Relaxed surfaces of Mn7MoAs2 (P4mm)

Miller indices refer to the conventional cell with roughly a = 3.9 Å, c = 9.9 Å. A slab's termination, or an adsorbate's site, needn't be the most stable one. Unless it was free, the lattice is the bulk crystal's, which may come from another functional.

A (001) slab (4 As, 14 Mn and 2 Mo atoms, net moment 0.3 μB), relaxed in r2SCAN with the first 10 atoms held:
20
Lattice="3.7062 0 0 0 3.7062 0 0 0 32.9083" pbc="T T F"
As 1.853 1.853 6.241
Mo 0 0 6.281
Mn 1.853 0 8.177
Mn 0 1.853 8.177
Mn 0 0 10.118
Mn 1.853 1.853 10.095
Mn 1.853 0 11.982
Mn 0 1.853 11.982
As 0 0 13.69
Mn 1.853 1.853 14.176
Mo 0 0 16.232
As 1.853 1.853 16.684
Mn 1.853 0 18.404
Mn 0 1.853 18.404
Mn 0 0 20.321
Mn 1.853 1.853 20.274
Mn 1.853 0 22.184
Mn 0 1.853 22.184
As 0 0 24.032
Mn 1.853 1.853 24.152

A (001) slab with H added as an adsorbate (16 As, 1 H, 56 Mn and 8 Mo atoms, net moment 2.8 μB), relaxed in r2SCAN with the first 40 atoms held:
81
Lattice="7.4125 0 0 0 7.4125 0 0 0 32.9083" pbc="T T F"
Mn 1.853 1.853 6.254
Mn 5.559 1.853 6.254
Mn 1.853 5.559 6.254
Mn 5.559 5.559 6.254
As 0 0 6.377
As 3.706 0 6.377
As 0 3.706 6.377
As 3.706 3.706 6.377
Mn 1.853 0 8.224
Mn 5.559 0 8.224
Mn 0 1.853 8.224
Mn 3.706 1.853 8.224
Mn 1.853 3.706 8.224
Mn 5.559 3.706 8.224
Mn 0 5.559 8.224
Mn 3.706 5.559 8.224
Mn 0 0 10.098
Mn 3.706 0 10.098
Mn 1.853 1.853 10.12
Mn 5.559 1.853 10.12
Mn 0 3.706 10.098
Mn 3.706 3.706 10.098
Mn 1.853 5.559 10.12
Mn 5.559 5.559 10.12
Mn 1.853 0 12.007
Mn 5.559 0 12.007
Mn 0 1.853 12.007
Mn 3.706 1.853 12.007
Mn 1.853 3.706 12.007
Mn 5.559 3.706 12.007
Mn 0 5.559 12.007
Mn 3.706 5.559 12.007
As 1.853 1.853 13.727
As 5.559 1.853 13.727
As 1.853 5.559 13.727
As 5.559 5.559 13.727
Mo 0 0 14.176
Mo 3.706 0 14.176
Mo 0 3.706 14.176
Mo 3.706 3.706 14.176
Mn 1.852 1.852 16.234
Mn 5.561 1.851 16.234
Mn 1.851 5.561 16.234
Mn 5.561 5.561 16.234
As 0 0 16.722
As 3.706 0 16.715
As 0 3.706 16.715
As 3.707 3.707 16.717
Mn 1.854 0 18.435
Mn 5.558 0 18.436
Mn 0 1.854 18.435
Mn 3.706 1.851 18.425
Mn 1.851 3.706 18.425
Mn 5.562 3.706 18.425
Mn 0 5.558 18.436
Mn 3.706 5.562 18.425
Mn 3.707 3.707 20.237
Mn 0.001 0.001 20.29
Mn 3.706 0 20.256
Mn 1.859 1.859 20.348
Mn 5.554 1.858 20.349
Mn 0 3.706 20.256
Mn 1.858 5.554 20.349
Mn 5.555 5.555 20.35
Mn 1.897 0 22.248
Mn 5.519 0 22.248
Mn 0 1.897 22.248
Mn 3.706 1.89 22.227
Mn 1.89 3.706 22.227
Mn 5.52 3.706 22.229
Mn 0 5.519 22.248
Mn 3.706 5.52 22.229
Mo 3.711 0.006 24.129
Mo 0.006 3.711 24.129
As 1.854 1.854 24.167
As 5.559 1.863 24.166
Mo 3.702 3.702 24.152
As 1.863 5.559 24.166
As 5.55 5.55 24.165
Mo 7.408 7.408 24.212
H 7.405 7.405 25.946

A (001) slab with S added as an adsorbate (16 As, 56 Mn, 8 Mo and 1 S atoms, net moment 3.5 μB), relaxed in r2SCAN with the first 40 atoms held:
81
Lattice="7.4125 0 0 0 7.4125 0 0 0 32.9083" pbc="T T F"
Mn 1.853 1.853 6.254
Mn 5.559 1.853 6.254
Mn 1.853 5.559 6.254
Mn 5.559 5.559 6.254
As 0 0 6.377
As 3.706 0 6.377
As 0 3.706 6.377
As 3.706 3.706 6.377
Mn 1.853 0 8.224
Mn 5.559 0 8.224
Mn 0 1.853 8.224
Mn 3.706 1.853 8.224
Mn 1.853 3.706 8.224
Mn 5.559 3.706 8.224
Mn 0 5.559 8.224
Mn 3.706 5.559 8.224
Mn 0 0 10.098
Mn 3.706 0 10.098
Mn 1.853 1.853 10.12
Mn 5.559 1.853 10.12
Mn 0 3.706 10.098
Mn 3.706 3.706 10.098
Mn 1.853 5.559 10.12
Mn 5.559 5.559 10.12
Mn 1.853 0 12.007
Mn 5.559 0 12.007
Mn 0 1.853 12.007
Mn 3.706 1.853 12.007
Mn 1.853 3.706 12.007
Mn 5.559 3.706 12.007
Mn 0 5.559 12.007
Mn 3.706 5.559 12.007
As 1.853 1.853 13.727
As 5.559 1.853 13.727
As 1.853 5.559 13.727
As 5.559 5.559 13.727
Mo 0 0 14.176
Mo 3.706 0 14.176
Mo 0 3.706 14.176
Mo 3.706 3.706 14.176
Mn 1.844 1.843 16.233
Mn 5.555 1.843 16.233
Mn 1.844 5.553 16.233
Mn 5.555 5.553 16.233
As 3.699 3.697 16.717
As 7.405 3.697 16.716
As 3.699 7.404 16.716
As 7.405 7.404 16.722
Mn 3.698 1.84 18.422
Mn 7.404 1.843 18.434
Mn 1.842 3.696 18.422
Mn 5.554 3.696 18.422
Mn 7.404 5.549 18.434
Mn 3.698 5.552 18.422
Mn 1.845 7.402 18.434
Mn 5.551 7.402 18.434
Mn 3.697 3.695 20.228
Mn 1.849 1.847 20.344
Mn 5.545 1.846 20.344
Mn 7.403 3.695 20.257
Mn 1.849 5.543 20.344
Mn 5.545 5.543 20.344
Mn 3.697 7.401 20.256
Mn 7.403 7.401 20.291
Mn 3.696 1.879 22.213
Mn 1.882 3.693 22.213
Mn 5.51 3.694 22.214
Mn 3.696 5.508 22.214
Mn 7.402 1.878 22.258
Mn 7.402 5.509 22.259
Mn 1.88 7.4 22.258
Mn 5.511 7.4 22.259
As 1.83 1.827 24.125
As 5.559 1.826 24.124
Mo 3.695 3.691 24.133
Mo 7.4 3.691 24.138
As 1.83 5.555 24.124
As 5.559 5.556 24.124
Mo 3.694 7.398 24.138
Mo 7.401 7.397 24.612
S 7.401 7.396 26.763

A (001) slab (16 As, 56 Mn and 8 Mo atoms, net moment 1.5 μB), relaxed in r2SCAN with the first 40 atoms held:
80
Lattice="7.4125 0 0 0 7.4125 0 0 0 32.9083" pbc="T T F"
Mn 1.853 1.853 6.254
Mn 5.559 1.853 6.254
Mn 1.853 5.559 6.254
Mn 5.559 5.559 6.254
As 0 0 6.377
As 3.706 0 6.377
As 0 3.706 6.377
As 3.706 3.706 6.377
Mn 1.853 0 8.224
Mn 5.559 0 8.224
Mn 0 1.853 8.224
Mn 3.706 1.853 8.224
Mn 1.853 3.706 8.224
Mn 5.559 3.706 8.224
Mn 0 5.559 8.224
Mn 3.706 5.559 8.224
Mn 0 0 10.098
Mn 3.706 0 10.098
Mn 1.853 1.853 10.12
Mn 5.559 1.853 10.12
Mn 0 3.706 10.098
Mn 3.706 3.706 10.098
Mn 1.853 5.559 10.12
Mn 5.559 5.559 10.12
Mn 1.853 0 12.007
Mn 5.559 0 12.007
Mn 0 1.853 12.007
Mn 3.706 1.853 12.007
Mn 1.853 3.706 12.007
Mn 5.559 3.706 12.007
Mn 0 5.559 12.007
Mn 3.706 5.559 12.007
As 1.853 1.853 13.727
As 5.559 1.853 13.727
As 1.853 5.559 13.727
As 5.559 5.559 13.727
Mo 0 0 14.176
Mo 3.706 0 14.176
Mo 0 3.706 14.176
Mo 3.706 3.706 14.176
Mn 1.851 1.851 16.233
Mn 5.558 1.851 16.233
Mn 1.851 5.557 16.233
Mn 5.558 5.557 16.233
As 3.704 3.704 16.718
As 7.411 3.704 16.718
As 3.704 7.41 16.718
As 7.411 7.41 16.718
Mn 3.704 1.85 18.428
Mn 7.41 1.85 18.429
Mn 1.851 3.703 18.428
Mn 5.557 3.703 18.428
Mn 3.704 5.557 18.428
Mn 7.41 5.556 18.429
Mn 1.851 7.409 18.429
Mn 5.558 7.409 18.429
Mn 1.851 1.85 20.345
Mn 5.557 1.85 20.344
Mn 3.704 3.703 20.255
Mn 7.41 3.703 20.256
Mn 1.851 5.556 20.344
Mn 5.557 5.556 20.344
Mn 3.704 7.409 20.256
Mn 7.41 7.409 20.257
Mn 3.704 1.853 22.232
Mn 7.41 1.852 22.232
Mn 1.853 3.703 22.232
Mn 5.555 3.703 22.231
Mn 3.704 5.554 22.231
Mn 7.41 5.555 22.232
Mn 1.854 7.409 22.231
Mn 5.555 7.409 22.231
Mo 3.705 3.704 24.13
Mo 7.411 3.704 24.128
Mo 3.705 7.41 24.128
Mo 7.412 7.41 24.127
As 1.852 1.851 24.167
As 5.558 1.851 24.167
As 1.852 5.557 24.167
As 5.558 5.557 24.167
